Relaxed structures from a DFT study of interstitial H near the interface of monoclinic HfO2(001) on amorphous SiO2

They can include metastable forms and reference structures, such as a clean host or a free molecule. Learned potentials proposed many of the starting structures, and made any amorphous part.

A periodic cell (HHf50O178Si39, charge +1), relaxed in r2SCAN:
268
Lattice="11.4649 0 0 0.1224 11.5557 0 0 0 26.6217" pbc="T T T"
O 10.488 1.84 0.103
O 0.532 4.084 0.051
O 2.887 8.643 0.099
O 7.936 8.838 0.112
O 3.446 11.323 0.09
O 1.173 6.738 0.205
O 6.149 4.161 0.302
O 2.782 2.299 0.509
O 9.646 5.304 0.532
O 0.592 9.316 0.514
O 7.453 0.253 0.624
Hf 5.68 11.403 0.672
O 5.461 7.008 0.762
Hf 3.549 6.78 0.952
Hf 9.998 9.021 0.971
Hf 0.78 2.239 1.216
Hf 7.757 4.497 1.237
Hf 9.124 0.792 1.398
Hf 4.722 3.19 1.375
Hf 0.134 5.589 1.578
Hf 2.408 10.102 1.55
Hf 6.824 7.994 1.676
O 1.194 0.32 1.78
O 8.305 2.692 1.81
O 3.612 4.898 1.759
O 5.85 9.731 1.891
O 10.634 7.361 2.007
O 5.474 1.453 2.364
O 10.132 10.696 2.402
O 0.913 3.779 2.543
O 7.752 6.17 2.467
O 3.291 8.359 2.578
O 10.815 1.755 2.738
O 8.615 8.675 2.725
O 6.296 4.029 2.825
O 1.68 6.279 2.824
O 3.856 10.97 2.787
O 3.537 2.85 3.229
O 10.33 5.122 3.237
O 8.143 0.564 3.29
O 1.244 9.738 3.274
O 5.891 7.583 3.503
Hf 0.212 0.006 3.647
Hf 7.141 2.299 3.68
Hf 2.623 4.62 3.692
Hf 9.496 6.974 3.706
Hf 4.837 9.352 3.748
Hf 3.977 1.057 4.025
Hf 10.859 3.358 4.147
Hf 1.776 7.938 4.127
Hf 8.669 10.306 4.091
Hf 6.319 5.691 4.17
O 1.94 0.778 4.423
O 8.853 3.049 4.506
O 4.322 5.392 4.485
O 6.657 10.034 4.46
O 11.231 7.561 4.571
O 5.867 1.313 5.041
O 1.309 3.638 5.103
O 8.222 5.928 5.124
O 10.548 10.551 5.051
O 3.652 8.245 5.173
O 11.148 1.47 5.33
O 6.595 3.779 5.392
O 2.064 6.082 5.423
O 8.949 8.386 5.379
O 4.374 10.721 5.36
O 3.597 2.057 5.907
O 1.367 8.991 5.924
O 8.281 11.296 5.935
O 10.5 4.383 5.971
O 5.96 6.588 6.066
Hf 1.593 1.742 6.275
Hf 8.478 4.06 6.342
Hf 10.854 8.626 6.334
Hf 6.285 10.956 6.293
Hf 3.932 6.361 6.375
Hf 9.906 0.422 6.698
Hf 5.321 2.74 6.714
Hf 3.112 9.653 6.749
Hf 0.773 5.074 6.778
Hf 7.706 7.344 6.787
O 8.965 2.235 7.126
O 6.711 9.115 7.108
O 2.17 11.462 7.08
O 4.368 4.528 7.151
O 11.32 6.867 7.241
O 6.214 1.045 7.667
O 1.653 3.367 7.718
O 10.891 10.283 7.654
O 8.582 5.655 7.785
O 4.011 7.958 7.788
O 0.104 1.3 7.922
O 7.017 3.627 8.001
O 2.454 5.935 8.049
O 9.353 8.201 8.037
O 4.79 10.515 7.95
O 8.84 0.088 8.528
O 2.001 9.289 8.518
O 4.262 2.403 8.558
O 11.164 4.73 8.637
O 6.665 7.028 8.704
Hf 7.911 1.872 8.895
Hf 5.673 8.798 8.946
Hf 1.072 11.104 8.866
Hf 3.329 4.21 8.954
Hf 10.239 6.531 9.071
Hf 4.726 0.576 9.29
Hf 0.138 2.898 9.341
Hf 7.113 5.199 9.437
Hf 9.389 9.835 9.353
Hf 2.499 7.559 9.456
O 7.396 9.544 9.721
O 2.724 0.15 9.756
O 9.633 2.469 9.85
O 5.102 4.875 9.864
O 0.544 7.138 9.927
O 11.264 10.114 10.226
O 6.596 0.82 10.258
O 2.037 3.118 10.301
O 8.972 5.389 10.423
O 4.415 7.736 10.444
O 0.429 0.994 10.47
O 7.336 3.279 10.543
O 5.128 10.206 10.542
O 2.828 5.562 10.625
O 9.698 7.923 10.734
O 4.327 1.562 11.106
O 2.132 8.939 11.145
O 8.977 10.955 11.14
O 11.279 3.847 11.266
Hf 2.293 1.308 11.398
O 6.714 6.093 11.535
Hf 9.232 3.631 11.594
Hf 4.718 5.879 11.63
Hf 7.081 10.443 11.599
Hf 0.11 8.27 11.719
Hf 6.16 2.176 11.806
Hf 3.876 9.424 11.934
Hf 10.748 11.528 11.852
Hf 1.567 4.588 12.049
Hf 8.42 7.007 12.375
O 7.541 8.739 12.363
O 5.017 3.798 12.505
O 1.491 6.883 12.523
O 3.058 11.243 12.66
O 9.674 1.662 12.812
O 2.559 2.872 12.848
O 11.032 9.853 12.754
O 7.241 0.664 12.901
O 0.799 0.688 12.954
O 7.631 3.069 13.048
O 4.021 7.716 13.033
O 9.387 4.926 13.104
O 5.503 10.49 13.066
O 10.499 7.077 13.165
O 3.302 5.392 13.257
Si 4.016 3.033 13.564
Si 2.713 6.872 13.586
O 4.78 1.528 13.682
Si 8.282 1.711 13.662
O 0.509 4.809 13.672
Si 1.844 11.233 13.798
Si 10.61 5.6 13.949
O 1.81 9.61 14.026
Si 5.262 11.535 14.279
O 8.07 6.906 14.351
O 3.898 3.525 15.05
O 2.233 7.327 15.072
O 10.473 11.172 15.064
O 4.175 10.744 15.181
O 1.861 0.329 15.285
O 8.254 1.733 15.294
O 6.251 0.245 15.396
Si 1.554 8.764 15.421
O 10.437 5.427 15.547
H 10.437 0.416 15.592
O 8.86 9.119 15.568
O 11.441 8.728 15.672
Si 8.173 7.645 15.764
Si 10.253 9.81 15.953
Si 3.004 11.023 16.25
Si 6.939 1.415 16.256
O 6.006 2.741 16.432
O 6.705 7.813 16.395
Si 4.607 3.586 16.489
O 2.305 9.597 16.6
O 4.772 5.16 16.788
O 8.992 6.901 16.977
Si 10.248 5.897 17.081
O 3.372 0.289 17.519
O 3.524 2.941 17.489
O 10.319 10.266 17.49
O 0.116 6.679 17.584
O 4.525 7.735 17.644
O 7.241 0.795 17.718
Si 6.047 8.325 17.765
O 6.315 9.914 17.82
Si 4.172 6.166 17.919
O 2.587 5.991 18.063
O 10.029 4.707 18.197
Si 3.063 1.664 18.343
O 1.484 1.676 18.649
Si 7.045 11.067 18.698
Si 1.197 6.406 18.757
Si 10.09 10.552 19.057
O 6.618 7.72 19.171
O 4.931 5.699 19.266
O 8.486 10.636 19.321
O 10.733 0.369 19.423
O 1.396 7.735 19.633
O 3.974 1.678 19.652
Si 10.713 4.396 19.67
O 0.648 5.211 19.698
Si 0.38 1.466 19.829
O 10.778 9.369 19.923
O 5.965 11.36 19.863
O 11.028 2.844 19.951
Si 6.119 6.457 20.053
O 7.368 5.479 20.305
Si 0.766 8.925 20.501
O 1.838 10.15 20.45
Si 4.833 0.773 20.672
O 9.785 4.869 20.909
O 1.192 1.022 21.18
O 5.845 1.733 21.467
Si 8.317 5.028 21.537
O 5.464 6.843 21.494
O 3.692 0.006 21.566
Si 2.207 11.261 21.588
O 5.21 4.205 21.969
O 7.74 3.607 22.127
O 0.588 8.484 22.053
Si 6.239 3.011 22.35
Si 5.029 5.707 22.565
O 8.294 6.195 22.686
O 1.712 10.636 23.023
O 3.539 5.837 23.112
Si 0.76 9.344 23.412
O 6.049 2.467 23.875
O 6.003 5.814 23.855
Si 7.391 6.596 23.991
O 10.781 9.805 23.951
O 10.125 0.695 24.326
O 7.106 8.158 24.258
O 11.228 2.983 24.414
O 1.71 4.668 24.36
O 8.28 10.402 24.497
O 3.525 1.427 24.581
Si 3.218 5.17 24.562
O 1.354 8.418 24.597
O 10.712 5.504 24.756
Si 9.808 10.758 24.799
Si 4.807 2.424 24.888
O 4.144 3.886 24.934
Si 0.33 4.356 25.061
Si 11.085 1.609 25.202
O 8.144 6.019 25.313
Si 7.271 9.405 25.292
O 1.121 1.069 25.673
O 3.448 6.214 25.718
O 5.939 10.194 25.716
Si 9.686 6.215 25.776
Si 2.757 1.092 25.972
O 10.139 7.726 26.005
Si 1.387 8.221 26.194
O 5.221 1.824 26.36
O 9.974 10.765 26.421

A periodic cell (HHf50O178Si39, net moment 1 μB), relaxed in r2SCAN:
268
Lattice="11.4649 0 0 0.1224 11.5557 0 0 0 26.6217" pbc="T T T"
O 10.491 1.841 0.108
O 0.53 4.089 0.057
O 2.881 8.65 0.103
O 7.933 8.837 0.111
O 3.449 11.328 0.091
O 1.167 6.743 0.203
O 6.155 4.169 0.299
O 2.779 2.305 0.509
O 9.642 5.31 0.527
O 0.587 9.322 0.521
O 7.454 0.252 0.63
Hf 5.679 11.41 0.689
O 5.449 7.014 0.774
Hf 3.538 6.785 0.97
Hf 9.992 9.026 0.981
Hf 0.779 2.244 1.227
Hf 7.758 4.5 1.245
Hf 9.123 0.797 1.411
Hf 4.729 3.199 1.385
Hf 0.132 5.595 1.588
Hf 2.408 10.109 1.56
Hf 6.82 7.996 1.685
O 1.195 0.327 1.781
O 8.307 2.695 1.808
O 3.609 4.898 1.752
O 5.849 9.736 1.89
O 10.628 7.364 2.003
O 5.475 1.455 2.362
O 10.131 10.7 2.402
O 0.913 3.784 2.547
O 7.75 6.174 2.467
O 3.292 8.366 2.58
O 10.814 1.76 2.742
O 8.613 8.682 2.726
O 6.293 4.032 2.82
O 1.687 6.287 2.815
O 3.859 10.978 2.785
O 3.544 2.86 3.233
O 10.334 5.131 3.24
O 8.148 0.573 3.299
O 1.247 9.748 3.277
O 5.896 7.594 3.51
Hf 0.21 0.015 3.661
Hf 7.142 2.308 3.692
Hf 2.622 4.627 3.701
Hf 9.493 6.983 3.718
Hf 4.838 9.362 3.758
Hf 3.975 1.064 4.038
Hf 1.777 7.946 4.138
Hf 8.667 10.311 4.107
Hf 10.859 3.364 4.162
Hf 6.321 5.696 4.179
O 1.938 0.788 4.42
O 8.853 3.06 4.5
O 4.321 5.408 4.473
O 6.654 10.05 4.456
O 11.23 7.573 4.565
O 5.87 1.322 5.042
O 1.314 3.648 5.102
O 8.224 5.938 5.123
O 10.55 10.564 5.054
O 3.653 8.257 5.173
O 11.148 1.481 5.333
O 6.595 3.787 5.381
O 2.064 6.095 5.415
O 8.95 8.398 5.375
O 4.372 10.733 5.36
O 3.598 2.055 5.909
O 1.367 8.996 5.925
O 10.501 4.38 5.98
O 8.281 11.286 5.95
O 5.959 6.588 6.064
Hf 1.593 1.75 6.288
Hf 10.85 8.637 6.344
Hf 6.28 10.966 6.308
Hf 8.473 4.054 6.358
Hf 3.931 6.369 6.381
Hf 9.897 0.443 6.721
Hf 5.327 2.749 6.726
Hf 0.771 5.09 6.788
Hf 7.703 7.352 6.798
Hf 3.111 9.663 6.761
O 8.94 2.229 7.114
O 4.354 4.53 7.128
O 6.705 9.124 7.096
O 2.166 11.468 7.077
O 11.317 6.879 7.231
O 6.209 1.047 7.669
O 1.651 3.375 7.713
O 10.889 10.287 7.66
O 8.588 5.656 7.782
O 4.01 7.964 7.785
O 0.107 1.307 7.922
O 7.004 3.634 7.98
O 2.454 5.947 8.041
O 9.35 8.209 8.034
O 4.785 10.518 7.95
O 2.001 9.297 8.52
O 8.864 0.112 8.56
O 4.263 2.42 8.555
O 11.196 4.764 8.644
O 6.668 7.053 8.685
Hf 7.895 1.882 8.949
Hf 1.066 11.114 8.876
Hf 3.331 4.223 8.957
Hf 5.672 8.807 8.952
Hf 10.233 6.537 9.086
Hf 4.728 0.589 9.299
Hf 0.148 2.918 9.349
Hf 7.126 5.211 9.435
Hf 9.396 9.84 9.366
Hf 2.498 7.563 9.464
O 7.401 9.552 9.711
O 2.719 0.149 9.751
O 9.635 2.587 9.753
O 5.076 4.939 9.822
O 0.543 7.155 9.927
O 6.588 0.776 10.25
O 11.277 10.118 10.236
O 2.064 3.117 10.3
O 8.972 5.439 10.44
O 4.41 7.747 10.439
O 0.418 1.005 10.473
O 7.235 3.395 10.511
O 5.131 10.202 10.547
O 2.805 5.57 10.627
O 9.706 7.948 10.73
O 4.343 1.55 11.106
O 2.136 8.935 11.154
O 8.992 10.938 11.154
O 11.287 3.808 11.272
Hf 2.312 1.309 11.394
O 6.698 6.105 11.52
Hf 9.177 3.539 11.574
Hf 4.717 5.859 11.624
Hf 7.092 10.428 11.61
Hf 0.113 8.268 11.727
Hf 6.239 2.154 11.806
Hf 3.889 9.409 11.935
Hf 10.755 11.528 11.872
Hf 1.558 4.565 12.049
Hf 8.43 6.967 12.334
O 7.548 8.711 12.341
O 5.043 3.806 12.48
O 1.484 6.884 12.539
O 3.079 11.235 12.658
O 2.582 2.858 12.85
O 11.045 9.85 12.771
O 9.709 1.64 12.875
O 7.275 0.6 12.96
O 0.821 0.681 12.953
O 4.027 7.698 13.031
O 7.611 3.047 13.133
O 9.36 4.9 13.076
O 5.516 10.461 13.079
O 10.491 7.052 13.152
O 3.295 5.377 13.257
Si 4.056 3.022 13.532
Si 2.717 6.857 13.584
O 4.812 1.516 13.673
Si 8.296 1.681 13.689
O 0.498 4.788 13.671
Si 1.868 11.23 13.793
Si 10.582 5.561 13.917
O 1.827 9.607 14.029
O 8.056 6.883 14.328
Si 5.29 11.53 14.274
O 3.949 3.515 15.025
O 2.255 7.32 15.077
O 10.497 11.153 15.09
O 4.192 10.74 15.178
O 1.879 0.325 15.283
O 8.28 1.698 15.331
O 6.244 0.242 15.43
Si 1.572 8.757 15.416
O 10.413 5.398 15.526
O 8.873 9.093 15.542
H 10.393 0.404 15.614
Si 8.168 7.625 15.731
O 11.46 8.711 15.675
Si 10.26 9.78 15.949
Si 3.02 11.016 16.241
Si 6.952 1.407 16.273
O 6.706 7.819 16.378
O 6.03 2.742 16.459
Si 4.626 3.577 16.472
O 2.319 9.592 16.6
O 4.771 5.152 16.786
O 8.977 6.882 16.959
Si 10.231 5.874 17.052
O 3.375 0.276 17.523
O 3.529 2.931 17.463
O 10.291 10.201 17.5
O 0.1 6.653 17.566
O 4.528 7.727 17.637
O 7.245 0.79 17.741
Si 6.051 8.315 17.752
O 6.315 9.904 17.833
Si 4.165 6.159 17.908
O 2.579 5.992 18.056
O 10.012 4.689 18.181
Si 3.066 1.661 18.324
O 1.487 1.682 18.635
Si 1.179 6.391 18.739
Si 7.042 11.059 18.709
Si 10.079 10.533 19.056
O 6.62 7.701 19.157
O 4.914 5.693 19.264
O 8.479 10.629 19.343
O 10.736 0.354 19.382
O 3.971 1.684 19.641
Si 10.698 4.381 19.65
O 1.364 7.718 19.625
O 0.637 5.191 19.679
Si 0.374 1.456 19.801
O 11.011 2.827 19.933
O 5.958 11.355 19.872
Si 6.109 6.447 20.043
O 10.766 9.37 19.951
O 7.353 5.463 20.297
O 1.838 10.129 20.446
Si 0.757 8.91 20.505
Si 4.823 0.777 20.665
O 9.774 4.856 20.893
O 1.177 1.006 21.157
O 5.829 1.737 21.468
Si 8.309 5.023 21.527
O 5.459 6.841 21.485
O 3.679 0.008 21.554
Si 2.196 11.252 21.574
O 5.201 4.209 21.973
O 7.732 3.605 22.126
O 0.592 8.471 22.058
Si 6.23 3.013 22.353
Si 5.026 5.713 22.566
O 8.29 6.2 22.668
O 1.704 10.635 23.012
O 3.539 5.848 23.118
Si 0.755 9.343 23.412
O 6.007 5.825 23.848
O 6.045 2.469 23.876
O 10.773 9.81 23.938
Si 7.396 6.607 23.98
O 10.127 0.699 24.329
O 7.108 8.168 24.251
O 11.232 2.986 24.42
O 1.712 4.671 24.365
O 8.278 10.408 24.497
O 3.525 1.436 24.586
Si 3.218 5.181 24.571
O 1.349 8.429 24.603
O 10.717 5.509 24.757
Si 9.806 10.761 24.8
Si 4.806 2.432 24.895
O 4.148 3.896 24.93
Si 0.332 4.36 25.069
Si 11.088 1.61 25.209
O 8.153 6.026 25.295
Si 7.269 9.412 25.297
O 1.123 1.065 25.668
O 3.446 6.224 25.724
O 5.939 10.203 25.718
Si 9.69 6.224 25.776
Si 2.756 1.097 25.978
O 10.139 7.736 26.001
Si 1.381 8.229 26.202
O 5.222 1.834 26.364
O 9.975 10.765 26.418

A periodic cell (HHf50O178Si39, net moment 1 μB), relaxed in r2SCAN:
268
Lattice="11.4649 0 0 0.1224 11.5557 0 0 0 26.6217" pbc="T T T"
O 10.489 1.839 0.112
O 0.527 4.084 0.058
O 2.88 8.642 0.1
O 7.937 8.838 0.115
O 3.448 11.323 0.088
O 1.162 6.735 0.201
O 6.164 4.163 0.294
O 2.78 2.3 0.508
O 9.646 5.31 0.528
O 0.589 9.319 0.52
O 7.456 0.255 0.629
Hf 5.68 11.411 0.694
O 5.452 7.015 0.778
Hf 3.541 6.784 0.977
Hf 9.997 9.024 0.987
Hf 0.781 2.24 1.229
Hf 7.765 4.498 1.244
Hf 9.125 0.793 1.414
Hf 4.736 3.197 1.379
Hf 0.136 5.59 1.589
Hf 2.413 10.107 1.558
O 3.617 4.893 1.749
Hf 6.827 7.993 1.687
O 1.196 0.322 1.778
O 8.316 2.695 1.811
O 5.863 9.737 1.893
O 10.637 7.363 2.006
O 5.483 1.455 2.356
O 10.138 10.697 2.408
O 0.921 3.782 2.545
O 7.757 6.173 2.466
O 3.301 8.368 2.576
O 10.821 1.757 2.745
O 8.621 8.68 2.733
O 6.302 4.032 2.817
O 1.7 6.287 2.806
O 3.869 10.979 2.775
O 3.56 2.863 3.233
O 10.338 5.128 3.239
O 8.153 0.57 3.299
O 1.255 9.747 3.278
O 5.906 7.598 3.51
Hf 0.22 0.014 3.664
Hf 7.153 2.31 3.692
Hf 2.634 4.627 3.697
Hf 9.504 6.983 3.723
Hf 4.851 9.365 3.755
Hf 3.984 1.065 4.034
Hf 1.786 7.944 4.135
Hf 8.681 10.313 4.115
Hf 10.87 3.363 4.163
Hf 6.333 5.697 4.177
O 1.946 0.8 4.406
O 8.866 3.05 4.509
O 4.333 5.415 4.463
O 6.669 10.05 4.462
O 11.24 7.566 4.571
O 5.881 1.326 5.037
O 1.324 3.648 5.096
O 8.236 5.941 5.121
O 10.566 10.563 5.063
O 3.664 8.261 5.164
O 11.158 1.48 5.34
O 6.611 3.793 5.375
O 2.075 6.094 5.406
O 8.967 8.402 5.386
O 4.385 10.737 5.351
O 3.609 2.046 5.909
O 1.379 8.985 5.924
O 10.512 4.391 5.971
O 8.298 11.301 5.955
O 5.972 6.597 6.059
Hf 1.604 1.75 6.285
Hf 6.293 10.976 6.308
Hf 8.489 4.057 6.357
Hf 3.942 6.372 6.375
Hf 10.867 8.639 6.353
Hf 9.916 0.44 6.738
Hf 5.338 2.758 6.72
Hf 0.786 5.091 6.781
Hf 7.712 7.361 6.798
Hf 3.127 9.662 6.75
O 2.151 11.451 7.038
O 8.979 2.241 7.141
O 4.362 4.535 7.108
O 6.733 9.142 7.104
O 11.339 6.885 7.247
O 6.233 1.056 7.666
O 1.661 3.378 7.698
O 10.9 10.282 7.675
O 8.6 5.664 7.774
O 4.025 7.967 7.773
O 0.126 1.305 7.935
O 4.797 10.527 7.939
O 7.024 3.64 7.972
O 2.457 5.942 8.03
O 9.366 8.207 8.059
O 4.297 2.445 8.541
O 2.018 9.302 8.513
O 8.88 0.106 8.584
O 11.189 4.758 8.633
O 6.685 7.07 8.675
Hf 1.11 11.119 8.868
Hf 7.913 1.889 8.953
Hf 3.341 4.225 8.959
Hf 5.687 8.825 8.953
Hf 10.25 6.536 9.089
Hf 4.738 0.611 9.292
Hf 0.189 2.929 9.351
Hf 7.135 5.228 9.417
Hf 9.409 9.833 9.39
Hf 2.523 7.557 9.455
O 2.729 0.245 9.66
O 7.424 9.546 9.743
O 9.668 2.502 9.826
O 5.092 4.961 9.801
O 0.539 7.149 9.971
O 6.618 0.79 10.253
O 2.062 3.171 10.285
O 11.298 10.151 10.275
O 8.985 5.456 10.426
O 4.433 7.748 10.399
O 0.48 1.042 10.488
O 7.258 3.415 10.497
O 5.156 10.217 10.538
O 2.822 5.606 10.615
O 9.741 7.98 10.781
O 4.365 1.591 11.077
O 2.131 8.85 11.117
O 9.021 10.901 11.216
O 11.272 3.833 11.256
Hf 2.369 1.208 11.502
O 6.722 6.14 11.501
Hf 9.169 3.58 11.571
Hf 4.732 5.894 11.6
Hf 7.08 10.444 11.635
Hf 10.631 0.156 11.75
Hf 0.176 8.282 11.725
Hf 6.233 2.184 11.792
Hf 3.882 9.44 11.928
Hf 1.56 4.558 12.002
Hf 8.438 6.991 12.341
O 5.062 3.862 12.44
O 7.555 8.739 12.394
O 3.029 11.122 12.355
O 1.481 6.864 12.548
O 2.58 2.872 12.826
O 7.261 0.624 12.939
O 9.694 1.663 12.901
O 11.249 10.061 12.861
O 4.019 7.671 13.024
O 0.742 0.666 13.051
O 7.608 3.085 13.149
O 9.38 4.97 13.054
O 5.473 10.489 13.106
O 3.302 5.333 13.223
O 10.519 7.128 13.209
Si 4.048 3.117 13.494
O 4.829 1.606 13.595
O 0.501 4.787 13.646
Si 2.733 6.81 13.571
Si 8.261 1.701 13.684
Si 10.613 5.594 13.914
Si 0.824 10.901 14.011
O 1.745 9.482 14.085
Si 5.034 0.062 14.226
O 8.032 6.852 14.334
O 3.955 3.54 15.011
O 10.616 10.956 15.031
O 3.879 11.081 15.017
O 2.303 7.178 15.101
O 8.224 1.621 15.322
O 1.303 0.02 15.45
O 6.104 0.227 15.421
O 10.437 5.397 15.525
Si 1.662 8.614 15.473
H 10.575 0.191 15.589
O 8.918 8.988 15.603
Si 8.14 7.538 15.758
O 11.54 8.594 15.822
Si 10.308 9.606 16.041
Si 2.771 11.017 16.16
Si 6.88 1.357 16.255
O 6.688 7.794 16.392
O 5.998 2.713 16.469
Si 4.599 3.555 16.473
O 2.479 9.457 16.584
O 4.765 5.119 16.829
O 8.924 6.77 16.983
Si 10.214 5.801 17.067
O 3.136 0.275 17.448
O 3.473 2.911 17.432
O 10.307 10.266 17.488
O 11.513 6.607 17.624
O 4.501 7.685 17.645
O 7.206 0.738 17.716
Si 6.014 8.285 17.76
O 6.273 9.873 17.833
Si 4.134 6.125 17.934
O 2.545 5.958 18.063
O 10.011 4.602 18.183
Si 2.976 1.647 18.286
O 1.419 1.767 18.682
Si 7.014 11.023 18.701
Si 1.154 6.341 18.773
Si 10.067 10.527 19.07
O 6.589 7.684 19.166
O 4.862 5.687 19.309
O 8.464 10.589 19.314
O 10.714 0.339 19.423
O 3.94 1.597 19.562
Si 10.669 4.344 19.677
O 0.623 5.13 19.703
O 1.346 7.67 19.655
Si 0.337 1.457 19.851
O 10.757 9.333 19.913
O 5.963 11.326 19.887
O 10.937 2.797 20.032
Si 6.074 6.439 20.064
O 7.317 5.452 20.302
O 1.815 10.104 20.447
Si 0.74 8.882 20.509
Si 4.796 0.755 20.632
O 9.742 4.881 20.889
O 1.161 0.98 21.18
O 5.773 1.762 21.416
Si 8.277 5.018 21.529
O 5.449 6.853 21.51
O 3.788 11.546 21.541
Si 2.186 11.225 21.576
O 5.184 4.222 21.983
O 7.708 3.59 22.111
O 0.553 8.462 22.063
Si 6.199 3.007 22.332
Si 5.013 5.722 22.587
O 8.262 6.189 22.673
O 1.708 10.604 23.015
O 3.524 5.857 23.132
Si 0.743 9.327 23.419
O 6.023 2.439 23.846
O 5.991 5.828 23.872
O 10.77 9.808 23.949
Si 7.384 6.604 23.994
O 10.123 0.696 24.332
O 7.106 8.167 24.258
O 11.221 2.984 24.422
O 1.709 4.657 24.368
O 8.275 10.408 24.502
O 3.513 1.428 24.582
Si 3.212 5.172 24.579
O 1.341 8.409 24.602
O 10.717 5.51 24.757
Si 9.803 10.761 24.809
Si 4.798 2.419 24.884
O 4.15 3.888 24.92
Si 0.326 4.356 25.071
Si 11.083 1.609 25.213
O 8.152 6.025 25.301
Si 7.268 9.412 25.304
O 1.119 1.063 25.668
O 3.443 6.208 25.737
O 5.938 10.2 25.723
Si 9.691 6.224 25.778
Si 2.752 1.091 25.978
O 10.139 7.737 26.003
Si 1.379 8.221 26.203
O 5.222 1.829 26.353
O 9.975 10.765 26.425
